Relaxed point defects in AlCaPrO4 (Cmcm)

Each is one defect in a periodic cell, named by the atoms that it adds and removes. Nearby atoms may have rearranged, and its site needn't be the most stable one. Unless it was free, the lattice is the bulk crystal's, which may come from another functional.

Ca in place of one Al atom (Al11Ca13O48Pr12, charge -1), loosely relaxed in r2SCAN:
84
Lattice="0 0 -10.4587 7.8362 6.0915 -5.2294 7.8362 -6.0915 -5.2294" pbc="T T T"
Al 10.511 -3.096 -17.056
Ca 13.061 -1.292 -16.988
O 10.496 -1.015 -17.047
Pr 10.434 1.326 -16.993
O 13.008 1.02 -16.929
O 9.288 -3.062 -15.819
O 9.142 3.034 -15.697
O 11.73 3.05 -15.672
O 7.83 -5.222 -14.37
Ca 7.836 -2.996 -14.383
Pr 10.464 -1.35 -14.386
O 13.063 -1.048 -14.384
O 7.852 -0.809 -14.394
O 10.472 1.026 -14.377
Ca 13.047 1.281 -14.383
Ca 7.837 1.36 -14.383
Al 10.441 3.076 -14.383
Pr 7.837 4.722 -14.386
O 6.53 3.039 -13.068
O 9.143 3.037 -13.068
O 11.729 3.053 -13.093
O 9.287 -3.053 -12.945
O 6.386 -3.042 -12.945
Pr 7.835 -4.735 -11.753
Ca 2.614 -1.292 -11.774
Ca 13.06 -1.293 -11.775
O 2.67 1.018 -11.845
O 13.006 1.019 -11.841
Pr 5.238 1.325 -11.765
Pr 10.435 1.325 -11.766
Al 7.837 3.016 -11.756
O 7.837 5.066 -11.75
Al 5.162 -3.094 -11.708
Al 10.51 -3.096 -11.708
Ca 7.839 -1.298 -11.742
O 5.17 -1.013 -11.718
O 10.498 -1.014 -11.72
O 7.836 1.043 -11.728
O 3.97 3.042 -10.478
O 11.704 3.04 -10.477
O 6.546 3.052 -10.454
O 9.127 3.052 -10.454
O 6.518 -3.05 -10.431
O 9.154 -3.05 -10.431
Al 7.836 -3.007 -9.153
Pr 5.219 -1.327 -9.157
Pr 10.453 -1.328 -9.157
O 2.61 -1.04 -9.156
O 7.835 -1.034 -9.155
O 13.06 -1.04 -9.156
Ca 2.629 1.301 -9.153
Ca 7.835 1.302 -9.154
Ca 13.044 1.3 -9.152
Al 5.245 3.076 -9.153
Al 10.428 3.073 -9.153
Pr 7.837 4.759 -9.157
O 7.837 -5.063 -9.147
O 5.241 1.037 -9.148
O 10.432 1.036 -9.148
O 6.518 -3.048 -7.874
O 9.154 -3.046 -7.873
O 6.546 3.056 -7.852
O 9.128 3.055 -7.852
O 3.969 3.042 -7.828
O 11.703 3.041 -7.828
Al 5.162 -3.094 -6.598
Ca 7.837 -1.296 -6.555
O 5.172 -1.014 -6.591
O 7.837 1.045 -6.588
Al 7.837 3.017 -6.551
O 7.837 5.068 -6.557
Pr 7.836 -4.734 -6.549
Ca 2.612 -1.292 -6.53
O 2.669 1.018 -6.468
Pr 5.24 1.326 -6.535
O 6.385 -3.053 -5.361
O 3.943 3.049 -5.213
O 6.531 3.036 -5.239
Pr 5.203 -1.351 -3.927
O 2.614 -1.049 -3.925
O 5.209 1.024 -3.919
Ca 2.624 1.281 -3.925
Al 5.233 3.078 -3.924
O 3.944 3.052 -2.635

Pr in place of one O atom (Al12Ca12O47Pr13, charge +1), loosely relaxed in r2SCAN:
84
Lattice="0 0 -10.4587 7.8362 6.0915 -5.2294 7.8362 -6.0915 -5.2294" pbc="T T T"
Al 10.404 -2.943 -17.066
O 13.088 1.015 -17.069
Ca 13.072 -1.265 -16.985
O 10.355 -1.01 -16.974
Pr 10.421 1.345 -16.999
O 11.696 -2.983 -15.719
O 11.839 2.944 -15.707
O 9.149 3.004 -15.693
O 7.707 -4.958 -14.564
Al 7.758 -2.94 -14.459
Pr 10.432 -1.274 -14.383
O 13.034 -1.053 -14.374
O 7.87 -1.032 -14.432
Ca 13.072 1.285 -14.427
Ca 7.839 1.359 -14.357
Al 10.467 3.14 -14.446
O 10.492 1.109 -14.314
Pr 7.895 4.877 -14.337
O 6.485 -3.027 -13.182
O 9.127 -3.079 -13.144
O 11.694 -3.092 -13.103
O 6.484 3.118 -13.053
O 9.135 3.162 -13.056
Pr 7.897 -4.855 -11.877
Al 5.24 -3.196 -11.861
Ca 2.565 -1.28 -11.892
Ca 7.874 -1.283 -11.874
O 5.228 -0.99 -11.862
O 2.556 1.133 -11.858
O 7.809 1.066 -11.887
O 12.956 1.157 -11.885
Al 10.471 -3.063 -11.755
Ca 13.049 -1.217 -11.769
O 10.402 -0.998 -11.828
Pr 5.173 1.38 -11.846
Pr 10.437 1.387 -11.824
Al 7.758 2.984 -11.754
O 7.696 5.007 -11.581
O 6.614 -3.039 -10.622
O 9.176 -3.023 -10.483
O 11.807 -2.88 -10.493
O 6.465 2.933 -10.425
O 9.048 2.966 -10.403
O 2.648 -1.032 -9.634
Pr 5.426 -1.387 -9.496
Pr 2.342 1.402 -9.432
O 7.827 -1.008 -9.273
O 7.819 -5.025 -9.187
Al 7.849 -3.045 -9.232
Pr 10.411 -1.277 -9.207
O 13.079 -0.958 -9.18
O 5.082 0.985 -9.151
O 10.432 1.06 -9.16
Ca 13.061 1.321 -9.22
Ca 7.8 1.323 -9.125
Al 5.168 3.039 -9.142
Al 10.412 3.005 -9.126
Pr 7.719 4.767 -9.084
O 6.455 -3.005 -7.986
O 11.709 -2.942 -7.885
O 3.853 -2.661 -7.87
O 11.725 3.032 -7.858
O 9.065 -2.952 -7.847
Ca 3.58 -0.304 -7.801
O 9.106 3.04 -7.836
O 6.476 3.052 -7.81
Pr 7.75 -4.705 -6.626
Al 5.177 -2.926 -6.614
Ca 7.775 -1.233 -6.583
O 5.311 -0.934 -6.458
O 7.819 1.074 -6.543
Al 7.842 3.061 -6.51
O 7.793 5.074 -6.55
Pr 5.334 1.464 -6.366
O 2.744 1.078 -6.263
Ca 2.175 -1.37 -6.101
O 6.53 -2.946 -5.353
O 3.86 -2.984 -5.26
O 6.567 3.069 -5.174
Pr 5.168 -1.306 -3.94
O 2.534 -1.052 -3.877
O 5.189 1.074 -3.895
Ca 2.588 1.334 -3.913
Al 5.223 3.241 -3.912

Pr in place of one O atom (Al12Ca12O47Pr13, charge +3), loosely relaxed in r2SCAN:
84
Lattice="0 0 -10.4587 7.8362 6.0915 -5.2294 7.8362 -6.0915 -5.2294" pbc="T T T"
Al 10.532 -2.97 -17.04
O 10.45 -1.008 -16.988
Ca 13.083 -1.267 -16.947
O 13.047 1.115 -16.909
Pr 10.399 1.381 -16.926
O 9.129 -3.025 -15.758
O 9.156 3.069 -15.622
Pr 10.406 -1.344 -14.455
O 7.762 -1.086 -14.498
O 13.031 -1.07 -14.455
Al 7.799 -2.958 -14.427
O 10.46 1.036 -14.392
Ca 7.845 1.269 -14.369
Ca 13.07 1.301 -14.412
Al 10.532 3.005 -14.327
Pr 8.159 4.613 -14.07
O 9.089 -3.175 -13.156
O 6.496 -3.023 -13.083
O 6.596 3.034 -13.073
O 3.972 3.071 -13.107
O 3.851 -2.947 -12.971
O 9.241 2.966 -12.974
Ca 12.713 -1.453 -12.21
O 12.909 0.928 -11.97
O 10.393 -1.067 -11.895
Al 10.401 -3.124 -11.809
Ca 7.837 -1.281 -11.768
O 5.224 -1.006 -11.76
O 7.858 1.01 -11.778
O 2.682 1.085 -11.837
Pr 5.227 1.342 -11.795
Pr 7.805 -4.738 -11.696
Al 5.222 -2.95 -11.693
Ca 2.624 -1.275 -11.743
Pr 10.458 1.311 -11.729
Al 7.855 2.904 -11.704
O 7.889 5.05 -11.697
O 9.126 -2.981 -10.514
O 11.786 -2.961 -10.516
O 3.935 3.044 -10.497
O 3.936 -3 -10.403
O 6.536 -2.958 -10.432
Pr 14.235 -0.015 -10.43
O 6.55 2.992 -10.448
O 9.151 3.016 -10.416
O 7.879 -5.024 -9.206
Al 7.854 -2.889 -9.188
Pr 10.466 -1.295 -9.18
Ca 2.677 1.298 -9.184
Al 5.226 2.994 -9.203
Pr 7.838 4.752 -9.182
Pr 5.228 -1.315 -9.084
O 7.862 -0.987 -9.104
O 5.223 1.037 -9.142
O 10.452 1.071 -9.074
Ca 7.848 1.322 -9.102
Al 10.42 3.115 -9.112
O 2.665 -1.052 -9.035
O 12.934 -0.913 -8.897
Ca 12.771 1.509 -8.711
O 9.255 -2.965 -7.948
O 3.839 2.962 -7.938
O 3.977 -3.047 -7.79
O 6.615 -3.016 -7.792
O 6.481 3.088 -7.818
O 9.107 3.068 -7.811
Pr 8.184 -4.631 -6.825
Ca 7.845 -1.203 -6.574
O 7.984 5.145 -6.613
Al 5.273 -3.138 -6.505
O 2.643 1.049 -6.463
Pr 5.244 1.341 -6.52
Al 7.82 3.117 -6.495
Ca 2.682 -1.301 -6.436
O 5.33 -1.073 -6.423
O 7.763 1.143 -6.416
O 6.537 -3.522 -5.188
O 3.972 -3.083 -5.156
O 6.522 3.455 -5.216
O 2.634 -1.029 -3.951
O 5.299 1.107 -4.004
Ca 2.688 1.334 -4.026
Pr 5.198 -1.279 -3.913
Al 5.261 3.129 -3.923

Pr in place of one O atom (Al12Ca12O47Pr13, charge +5), loosely relaxed in r2SCAN:
84
Lattice="0 0 -10.4587 7.8362 6.0915 -5.2294 7.8362 -6.0915 -5.2294" pbc="T T T"
O 10.61 -1.094 -17.059
O 13.162 1.078 -17.076
Al 10.49 -3.087 -16.995
Ca 13.045 -1.253 -16.996
Pr 10.374 1.273 -16.911
O 9.146 3.218 -15.702
O 9.092 -2.772 -15.64
O 11.714 2.883 -15.649
O 7.837 -5.024 -14.386
Al 7.835 -3.289 -14.38
Pr 10.819 -1.455 -14.374
O 13.147 -1.074 -14.369
Pr 7.836 -0.501 -14.403
O 9.929 0.73 -14.384
Ca 13.151 1.336 -14.385
Ca 7.835 2.026 -14.375
Al 10.466 3.266 -14.381
Pr 7.836 4.928 -14.382
O 6.574 -2.793 -13.12
O 9.092 -2.784 -13.12
O 11.716 2.876 -13.115
O 6.522 3.22 -13.058
O 9.148 3.22 -13.057
O 7.835 0.676 -12.318
Al 5.18 -3.094 -11.767
Al 10.489 -3.092 -11.768
Ca 2.622 -1.252 -11.762
Ca 13.049 -1.251 -11.762
Pr 5.299 1.27 -11.848
Pr 10.369 1.271 -11.848
Al 7.835 3.28 -11.753
Pr 7.834 -4.737 -11.711
O 5.054 -1.095 -11.722
O 10.618 -1.095 -11.718
O 2.506 1.083 -11.673
O 13.167 1.085 -11.67
O 7.834 5.119 -11.695
Ca 7.833 -1.433 -11.46
O 6.512 -3.059 -10.451
O 9.156 -3.058 -10.453
O 6.585 2.93 -10.491
O 9.085 2.929 -10.49
O 3.993 2.954 -10.473
O 11.679 2.954 -10.472
O 7.835 -5.045 -9.151
Al 7.835 -3.082 -9.154
Pr 5.203 -1.34 -9.159
Pr 10.465 -1.342 -9.158
O 7.834 -1.051 -9.154
O 5.321 0.98 -9.16
O 10.35 0.979 -9.159
Ca 2.76 1.261 -9.157
Ca 7.835 1.3 -9.155
Ca 12.91 1.262 -9.156
Al 5.32 2.889 -9.151
Al 10.35 2.889 -9.152
Pr 7.835 4.761 -9.153
O 2.688 -0.998 -9.148
O 12.981 -0.997 -9.149
O 6.514 -3.063 -7.852
O 9.156 -3.064 -7.852
O 3.99 2.94 -7.833
O 6.585 2.92 -7.811
O 9.085 2.921 -7.811
O 11.679 2.939 -7.832
Ca 7.836 -1.435 -6.858
Pr 7.835 -4.743 -6.584
O 5.058 -1.093 -6.602
O 2.504 1.08 -6.621
O 7.835 5.116 -6.619
Al 5.181 -3.086 -6.536
Ca 2.624 -1.252 -6.537
Pr 5.294 1.273 -6.454
Al 7.835 3.278 -6.549
O 7.835 0.671 -5.988
O 6.581 -2.765 -5.181
O 3.955 2.882 -5.19
O 6.524 3.218 -5.243
Pr 4.852 -1.454 -3.914
O 2.523 -1.074 -3.913
O 5.743 0.73 -3.925
Ca 2.519 1.336 -3.926
Al 5.204 3.267 -3.923
O 3.955 2.879 -2.656

Pr in place of one O atom (Al12Ca12O47Pr13, charge +2, atomic moments summing to 0.5 μB), loosely relaxed in r2SCAN:
84
Lattice="0 0 -10.4587 7.8362 6.0915 -5.2294 7.8362 -6.0915 -5.2294" pbc="T T T"
Al 10.409 -2.938 -17.077
O 13.083 1.018 -17.059
Ca 13.067 -1.266 -16.979
O 10.356 -1.013 -16.973
Pr 10.418 1.347 -16.993
O 11.687 -2.993 -15.717
O 9.144 3.009 -15.689
O 11.829 2.975 -15.708
O 7.757 -4.975 -14.55
Al 7.759 -2.947 -14.452
Pr 10.426 -1.262 -14.39
O 13.025 -1.055 -14.372
O 7.863 -1.039 -14.435
Ca 13.054 1.288 -14.419
Ca 7.84 1.351 -14.356
Al 10.462 3.148 -14.438
Pr 7.865 4.836 -14.376
O 10.494 1.117 -14.308
O 6.487 -3.044 -13.177
O 9.125 -3.075 -13.14
O 6.484 3.128 -13.057
O 9.133 3.169 -13.054
Al 5.23 -3.189 -11.862
Ca 2.581 -1.282 -11.878
Ca 7.875 -1.275 -11.876
O 5.239 -0.997 -11.861
O 7.808 1.07 -11.887
O 12.955 1.158 -11.889
Pr 5.186 1.376 -11.851
Pr 7.862 -4.81 -11.837
Al 10.466 -3.065 -11.762
Ca 13.036 -1.215 -11.775
O 10.409 -1.006 -11.829
O 2.563 1.134 -11.844
Pr 10.434 1.385 -11.812
Al 7.758 2.989 -11.757
O 7.712 5.028 -11.595
O 6.61 -3.061 -10.616
O 9.175 -3.04 -10.485
O 11.798 -2.912 -10.495
O 6.458 2.948 -10.433
O 9.043 2.968 -10.401
O 2.589 -1.01 -9.589
Pr 5.448 -1.391 -9.502
Pr 2.381 1.428 -9.428
O 7.83 -1.016 -9.284
O 7.823 -5.028 -9.185
Al 7.855 -3.049 -9.224
Pr 10.408 -1.275 -9.219
O 13.076 -0.961 -9.198
O 10.433 1.059 -9.156
Ca 13.049 1.327 -9.229
O 5.083 0.978 -9.149
Ca 7.805 1.322 -9.129
Al 10.411 3.006 -9.122
Al 5.172 3.051 -9.142
Pr 7.721 4.759 -9.088
O 6.46 -3.006 -7.982
O 11.712 -2.94 -7.886
O 3.853 -2.651 -7.867
O 3.853 2.987 -7.882
O 11.725 3.031 -7.86
O 9.069 -2.954 -7.846
Ca 3.622 -0.313 -7.796
O 9.109 3.043 -7.833
O 6.477 3.055 -7.813
Pr 7.752 -4.695 -6.628
Al 5.178 -2.935 -6.612
Ca 7.78 -1.231 -6.573
O 5.324 -0.933 -6.464
O 7.814 1.081 -6.539
Al 7.846 3.065 -6.518
O 7.799 5.078 -6.549
Pr 5.348 1.468 -6.369
O 2.693 1.051 -6.316
Ca 2.185 -1.385 -6.098
O 3.859 -2.981 -5.26
O 6.53 -2.969 -5.346
O 6.566 3.087 -5.178
Pr 5.172 -1.305 -3.942
O 2.532 -1.048 -3.872
O 5.194 1.08 -3.9
Ca 2.601 1.333 -3.919
Al 5.214 3.234 -3.913

Pr in place of one O atom (Al12Ca12O47Pr13, charge +4, atomic moments summing to 0.4 μB), loosely relaxed in r2SCAN:
84
Lattice="0 0 -10.4587 7.8362 6.0915 -5.2294 7.8362 -6.0915 -5.2294" pbc="T T T"
Al 10.535 -2.965 -17.042
O 10.439 -1.006 -16.987
Ca 13.082 -1.266 -16.944
O 13.047 1.116 -16.903
Pr 10.388 1.384 -16.918
O 9.117 -3.041 -15.762
O 9.138 3.066 -15.603
Pr 10.419 -1.34 -14.459
O 7.763 -1.081 -14.488
O 13.026 -1.075 -14.451
Al 7.801 -2.911 -14.426
O 10.469 1.039 -14.389
Ca 7.848 1.258 -14.367
Ca 13.057 1.296 -14.412
Al 10.536 2.999 -14.321
Pr 8.166 4.597 -14.066
O 9.079 -3.257 -13.181
O 6.499 -3.048 -13.09
O 6.617 3.028 -13.094
O 3.985 3.088 -13.103
O 3.843 -2.943 -12.962
O 9.243 2.97 -12.972
Ca 12.706 -1.489 -12.208
O 12.898 0.904 -11.977
O 10.375 -1.081 -11.918
Al 10.393 -3.137 -11.816
Ca 7.829 -1.267 -11.758
O 5.239 -1.006 -11.768
O 7.864 1.015 -11.765
O 2.686 1.088 -11.837
Pr 5.233 1.346 -11.799
Pr 7.795 -4.727 -11.653
Al 5.219 -2.951 -11.69
Ca 2.625 -1.277 -11.741
Pr 10.453 1.309 -11.729
Al 7.858 2.899 -11.703
O 7.879 5.07 -11.717
O 9.115 -2.975 -10.526
O 11.783 -2.951 -10.517
Pr 14.206 -0.004 -10.468
O 3.933 3.045 -10.498
O 6.549 3.004 -10.458
O 3.927 -2.986 -10.402
O 6.527 -2.956 -10.421
O 9.155 3.034 -10.419
O 7.879 -5.026 -9.213
Al 7.853 -2.869 -9.188
Pr 10.463 -1.294 -9.183
O 5.221 1.038 -9.151
Ca 2.727 1.307 -9.199
Al 5.231 2.997 -9.209
Pr 7.836 4.747 -9.183
Pr 5.227 -1.316 -9.082
O 7.857 -0.983 -9.101
O 10.441 1.075 -9.077
Ca 7.849 1.323 -9.106
Al 10.417 3.118 -9.109
O 2.646 -1.034 -9.032
O 12.948 -0.893 -8.904
Ca 12.737 1.507 -8.7
O 9.267 -2.965 -7.964
O 3.836 2.955 -7.941
O 3.982 -3.044 -7.784
O 6.627 -3.018 -7.775
O 6.48 3.086 -7.82
O 9.104 3.076 -7.805
Pr 8.2 -4.637 -6.868
Ca 7.859 -1.188 -6.584
O 7.987 5.156 -6.598
Al 5.282 -3.122 -6.494
Pr 5.242 1.327 -6.523
Al 7.814 3.116 -6.494
Ca 2.683 -1.299 -6.43
O 5.351 -1.093 -6.403
O 2.657 1.044 -6.447
O 7.758 1.151 -6.407
O 6.569 -3.613 -5.162
O 6.511 3.497 -5.226
O 3.991 -3.093 -5.145
O 5.295 1.118 -4.01
Ca 2.704 1.338 -4.034
Pr 5.176 -1.266 -3.892
O 2.641 -1.027 -3.946
Al 5.263 3.128 -3.927

Pr in place of one Ca atom (Al12Ca11O48Pr13, charge +1), relaxed in r2SCAN:
84
Lattice="0 0 -10.4587 7.8362 6.0915 -5.2294 7.8362 -6.0915 -5.2294" pbc="T T T"
Al 10.448 -3.078 -16.998
Ca 13.048 -1.289 -16.986
O 10.456 -1.036 -17
O 13.059 1.044 -16.993
Pr 10.47 1.334 -17.013
O 9.142 -3.044 -15.69
O 9.136 3.048 -15.682
O 11.75 3.038 -15.687
O 7.835 -5.047 -14.381
Al 7.835 -3.034 -14.381
Pr 10.472 -1.364 -14.38
O 7.837 -1.056 -14.382
O 13.062 -1.047 -14.381
O 10.402 1.018 -14.384
Pr 7.835 1.289 -14.381
Ca 13.071 1.298 -14.381
Al 10.462 3.112 -14.381
Pr 7.837 4.797 -14.379
O 6.53 -3.043 -13.073
O 9.143 -3.045 -13.073
O 6.535 3.047 -13.081
O 9.137 3.046 -13.081
O 11.751 3.036 -13.077
Pr 7.835 -4.753 -11.76
Al 5.224 -3.077 -11.764
Al 10.448 -3.078 -11.764
Ca 2.625 -1.289 -11.778
Ca 13.048 -1.29 -11.778
O 5.214 -1.036 -11.764
O 10.457 -1.035 -11.763
O 2.614 1.043 -11.768
O 7.836 1.037 -11.815
O 13.059 1.043 -11.767
Pr 5.201 1.334 -11.754
Pr 10.47 1.334 -11.753
Al 7.836 3.044 -11.754
O 7.837 5.054 -11.768
Ca 7.837 -1.32 -11.744
O 6.53 -3.046 -10.458
O 9.141 -3.047 -10.458
O 3.919 3.042 -10.458
O 6.531 3.037 -10.462
O 9.14 3.036 -10.46
O 11.752 3.042 -10.46
O 7.836 -5.06 -9.152
Al 7.835 -3.018 -9.151
Pr 5.233 -1.336 -9.151
Pr 10.438 -1.336 -9.151
O 2.607 -1.041 -9.151
O 7.835 -1.039 -9.152
O 13.063 -1.042 -9.15
O 5.227 1.031 -9.153
O 10.446 1.032 -9.152
Ca 2.615 1.296 -9.151
Ca 7.835 1.301 -9.15
Ca 13.057 1.296 -9.151
Al 5.229 3.073 -9.152
Al 10.443 3.072 -9.152
Pr 7.836 4.759 -9.152
O 6.531 -3.047 -7.846
O 9.141 -3.048 -7.846
O 3.92 3.042 -7.845
O 6.532 3.036 -7.844
O 9.14 3.035 -7.843
O 11.753 3.041 -7.846
Ca 7.836 -1.322 -6.56
Pr 5.201 1.334 -6.553
Al 7.836 3.05 -6.551
Pr 7.836 -4.754 -6.546
Al 5.224 -3.078 -6.54
Ca 2.624 -1.29 -6.529
O 5.214 -1.036 -6.542
O 2.615 1.043 -6.534
O 7.835 1.036 -6.485
O 7.837 5.052 -6.538
O 6.529 -3.044 -5.231
O 3.921 3.038 -5.227
O 6.535 3.049 -5.224
Pr 5.2 -1.364 -3.922
O 2.608 -1.047 -3.923
O 5.271 1.016 -3.924
Ca 2.602 1.298 -3.922
Al 5.21 3.115 -3.922
O 3.921 3.037 -2.617

Al in place of one O atom (Al13Ca12O47Pr12, charge +1), loosely relaxed in r2SCAN:
84
Lattice="0 0 -10.4587 7.8362 6.0915 -5.2294 7.8362 -6.0915 -5.2294" pbc="T T T"
Al 10.431 -2.996 -16.967
Ca 13.1 -1.302 -17.036
O 10.555 -1.044 -17.033
O 12.96 1.006 -16.876
Pr 10.434 1.309 -16.935
O 9.132 3.029 -15.678
O 8.996 -2.705 -15.608
O 8.073 -5.123 -14.379
Al 7.679 -3.4 -14.39
Pr 10.907 -1.23 -14.406
O 13.238 -1.031 -14.383
O 10.77 1.161 -14.383
Ca 13.109 1.331 -14.39
Ca 7.764 1.529 -14.394
Al 10.489 3.081 -14.384
Pr 7.878 4.755 -14.385
Al 8.249 -1.147 -14.316
O 6.443 -3.348 -13.087
O 8.965 -2.642 -13.148
O 9.128 3.024 -13.092
O 6.517 3.064 -13.077
O 12.973 1.005 -11.887
Al 5.196 -3.133 -11.764
Al 10.43 -2.978 -11.798
Ca 2.591 -1.305 -11.764
O 5.271 -1.052 -11.831
Pr 5.228 1.321 -11.807
Pr 10.427 1.3 -11.835
Al 7.831 3.002 -11.758
O 7.827 5.052 -11.773
Pr 7.847 -4.78 -11.691
Ca 13.095 -1.3 -11.735
O 10.567 -1.042 -11.716
O 7.794 1.046 -11.742
O 2.498 1.119 -11.667
Ca 7.75 -1.249 -11.53
O 6.524 -3.047 -10.458
O 9.128 -3.003 -10.476
O 3.91 -2.924 -10.49
O 3.94 3.023 -10.465
O 6.532 3.009 -10.466
O 9.131 3.043 -10.469
O 11.713 3.006 -10.467
Pr 10.471 -1.333 -9.152
Ca 2.66 1.266 -9.159
Ca 12.869 1.259 -9.155
Al 5.274 2.962 -9.155
Al 10.413 3.041 -9.156
Pr 7.843 4.737 -9.16
O 7.883 -5.032 -9.145
Al 7.835 -3.016 -9.148
Pr 5.189 -1.339 -9.148
O 2.585 -1.04 -9.148
O 7.808 -1.035 -9.143
O 13.039 -1.044 -9.148
O 5.213 1.017 -9.148
O 10.414 1.021 -9.145
Ca 7.859 1.311 -9.147
O 3.925 3.033 -7.856
O 6.522 -3.045 -7.846
O 9.13 -3.008 -7.827
O 3.908 -2.929 -7.817
O 6.527 3.01 -7.839
O 9.128 3.045 -7.842
O 11.712 3.013 -7.841
Ca 7.765 -1.263 -6.715
O 2.487 1.135 -6.661
Pr 7.848 -4.785 -6.612
Al 5.193 -3.144 -6.545
Ca 2.587 -1.306 -6.543
O 5.264 -1.045 -6.477
O 7.797 1.048 -6.549
Pr 5.226 1.328 -6.499
Al 7.83 3.01 -6.55
O 7.831 5.051 -6.543
O 6.447 -3.329 -5.23
O 3.9 3.009 -5.236
O 6.517 3.071 -5.232
Pr 5.142 -1.392 -3.933
O 2.58 -1.018 -3.927
O 5.2 1.031 -3.925
Ca 2.614 1.33 -3.926
Al 5.195 3.087 -3.926
O 3.898 3.01 -2.618

Al in place of one O atom (Al13Ca12O47Pr12, charge +3), loosely relaxed in r2SCAN:
84
Lattice="0 0 -10.4587 7.8362 6.0915 -5.2294 7.8362 -6.0915 -5.2294" pbc="T T T"
O 11.71 2.962 -18.255
O 10.532 -1.03 -17.185
Al 10.444 -2.956 -16.987
Ca 13.036 -1.306 -17.028
O 13.039 1.002 -16.93
Pr 10.44 1.278 -16.913
O 9.016 -2.513 -15.655
O 11.746 3.035 -15.677
O 9.11 3.05 -15.68
O 11.73 -2.978 -15.644
Al 7.835 -1.039 -15.18
O 7.835 -5.04 -14.575
O 10.483 1.044 -14.365
Ca 13.054 1.316 -14.365
Al 10.456 3.068 -14.368
Al 7.836 -3.285 -14.301
Pr 7.837 4.784 -14.345
Pr 10.663 -1.313 -14.222
O 13.12 -1.065 -14.198
Ca 7.837 1.529 -14.223
O 6.499 -3.144 -13.108
O 9.174 -3.146 -13.109
O 3.915 3 -13.06
O 11.757 3 -13.06
O 6.523 3.088 -13.056
O 9.15 3.088 -13.056
Al 5.203 -3.171 -11.759
Al 10.469 -3.171 -11.759
O 5.164 -1.028 -11.79
O 10.506 -1.028 -11.792
Pr 5.211 1.37 -11.753
Pr 10.463 1.37 -11.755
O 7.836 5.06 -11.783
Pr 7.835 -4.805 -11.714
Ca 2.615 -1.276 -11.702
Ca 7.835 -1.29 -11.735
Ca 13.056 -1.275 -11.702
O 7.836 1.099 -11.748
Al 7.836 3.08 -11.747
O 2.482 1.169 -11.582
O 13.19 1.169 -11.583
O 6.524 -3.066 -10.5
O 9.147 -3.066 -10.501
O 6.523 3.09 -10.441
O 9.149 3.089 -10.441
O 7.836 -1.019 -9.329
Ca 7.835 1.334 -9.343
O 7.836 -5.066 -9.206
Al 7.836 -3.117 -9.249
Pr 5.169 -1.337 -9.217
Pr 10.505 -1.338 -9.22
O 2.61 -1.055 -9.161
O 13.061 -1.055 -9.16
O 5.212 1.033 -9.237
O 10.461 1.032 -9.237
Ca 12.949 1.256 -9.151
Pr 7.836 4.754 -9.153
Ca 2.723 1.256 -9.15
Al 5.257 3.01 -9.105
Al 10.415 3.009 -9.104
O 6.532 -3.068 -7.894
O 9.14 -3.068 -7.895
O 6.585 2.856 -7.798
O 9.088 2.856 -7.798
O 3.962 2.964 -7.797
Ca 7.837 -1.359 -7.199
O 5.138 -1.029 -6.725
Pr 7.836 -4.76 -6.607
Ca 2.636 -1.306 -6.57
O 7.836 5.071 -6.605
Al 5.227 -2.955 -6.528
O 2.632 1.002 -6.471
Pr 5.231 1.278 -6.455
Al 7.836 3.227 -6.525
O 7.834 0.355 -5.818
O 3.942 -2.978 -5.185
O 6.655 -2.513 -5.195
O 3.926 3.035 -5.218
O 6.562 3.051 -5.221
O 5.19 1.044 -3.905
Ca 2.617 1.316 -3.907
Al 5.216 3.069 -3.909
Pr 5.009 -1.313 -3.762
O 2.552 -1.066 -3.739

Al in place of one O atom (Al13Ca12O47Pr12, charge +5), loosely relaxed in r2SCAN:
84
Lattice="0 0 -10.4587 7.8362 6.0915 -5.2294 7.8362 -6.0915 -5.2294" pbc="T T T"
O 11.853 -2.81 -18.343
Al 10.534 -2.893 -17.059
Ca 13.098 -1.276 -16.9
O 10.465 -0.981 -16.945
O 13.054 1.086 -16.911
Pr 10.404 1.371 -16.921
O 9.069 -3.029 -15.778
O 11.752 -3.041 -15.713
O 9.115 3.121 -15.674
O 7.233 -4.734 -14.915
O 7.69 -1.167 -14.539
Al 7.862 -3.008 -14.351
Pr 10.446 -1.327 -14.412
O 13.03 -1.06 -14.391
O 10.415 1.051 -14.369
Ca 7.839 1.258 -14.363
Ca 13.046 1.296 -14.397
Al 10.455 3.087 -14.357
Pr 7.932 4.664 -14.277
O 9.126 -3.245 -13.146
O 6.487 -3.025 -13.094
O 9.16 3.042 -13.053
O 6.552 3.113 -13.096
O 3.847 -2.941 -12.959
Ca 12.864 -1.528 -12.017
O 10.421 -1.043 -11.865
O 2.705 1.096 -11.893
Al 10.419 -3.142 -11.801
O 7.859 1.056 -11.81
O 13.095 1.071 -11.776
Pr 10.425 1.336 -11.76
Pr 5.231 1.365 -11.78
Al 7.848 2.985 -11.757
O 7.853 5.095 -11.757
Al 5.213 -2.979 -11.684
Ca 2.682 -1.295 -11.702
Ca 7.819 -1.255 -11.733
O 5.245 -1.008 -11.697
Pr 7.797 -4.723 -11.646
Al 14.07 0.237 -10.612
O 9.115 -2.978 -10.526
O 11.769 -3.014 -10.494
O 6.552 3.042 -10.46
O 9.192 3.052 -10.464
O 3.912 -2.993 -10.397
O 6.508 -3.015 -10.378
O 13.178 -0.748 -9.486
O 7.889 -5.025 -9.195
Al 7.867 -2.884 -9.165
Pr 10.481 -1.277 -9.249
O 7.818 -0.997 -9.173
O 5.214 1.047 -9.156
Ca 2.743 1.32 -9.184
Al 5.229 3.027 -9.18
Pr 7.807 4.748 -9.188
Pr 5.238 -1.289 -9.132
O 2.555 -0.991 -9.127
O 10.418 1.117 -9.058
Ca 7.859 1.314 -9.142
Al 10.423 3.146 -9.104
Ca 12.781 1.445 -8.707
O 9.274 -2.913 -7.964
O 3.878 2.981 -7.897
O 3.907 -3.025 -7.819
O 6.506 3.049 -7.829
O 9.082 3.24 -7.787
O 6.65 -3.015 -7.654
Pr 8.227 -4.677 -6.821
Al 5.162 -3.02 -6.602
Ca 7.918 -1.204 -6.597
O 7.887 1.061 -6.567
Ca 2.565 -1.254 -6.493
O 2.651 1.038 -6.476
Pr 5.218 1.282 -6.537
Al 7.796 2.92 -6.517
O 5.34 -1.121 -6.411
O 7.409 5.322 -6.271
O 6.539 2.971 -5.212
O 4.139 -3.106 -5.11
O 2.634 -1.028 -3.99
Ca 2.672 1.313 -4.023
Al 5.247 2.98 -3.954
O 5.173 1.079 -3.874
Pr 5.149 -1.247 -3.841
